Relaxed point defects in Ca6MgCu22 (R3m)

Each is one defect in a periodic cell, named by the atoms that it adds and removes. Nearby atoms may have rearranged, and its site needn't be the most stable one. Unless it was free, the lattice is the bulk crystal's, which may come from another functional.

One interstitial H atom (Ca6Cu22HMg), relaxed in r2SCAN with the lattice free:
30
Lattice="4.2966 2.4807 -14.0049 0 -4.9613 -14.005 0 0 -21.0074" pbc="T T T"
Cu 4.29 -0.029 -39.395
Ca 4.29 0.353 -36.518
Cu 2.16 -1.257 -35.027
Cu 4.29 -1.028 -33.765
Cu 2.121 -1.235 -32.392
Cu 4.29 -0.007 -31.513
Cu 4.29 2.474 -31.291
Ca 2.452 -1.426 -29.516
Cu 4.29 1.002 -29.256
Mg 4.29 2.474 -26.963
Cu 1.257 -0.736 -26.763
Ca 4.29 -0.479 -26.516
Cu 2.161 1.246 -25.39
Cu 2.141 -1.246 -24.511
Cu 4.29 2.474 -24.35
Cu 4.29 0.001 -23.655
Ca 1.831 1.055 -22.513
Cu 3.014 -1.751 -22.254
Cu 4.29 2.474 -21.854
Cu 4.29 0.015 -21.022
Cu 3.026 1.745 -19.76
Ca 1.732 -1.011 -19.514
Cu 4.29 2.474 -17.711
Cu 2.142 1.234 -17.508
Cu 2.148 -1.25 -16.653
Cu 1.268 0.73 -15.251
H 4.29 2.474 -13.988
Ca 2.55 1.47 -12.511
Cu 2.135 1.23 -9.65
Cu 2.123 1.223 -7.017
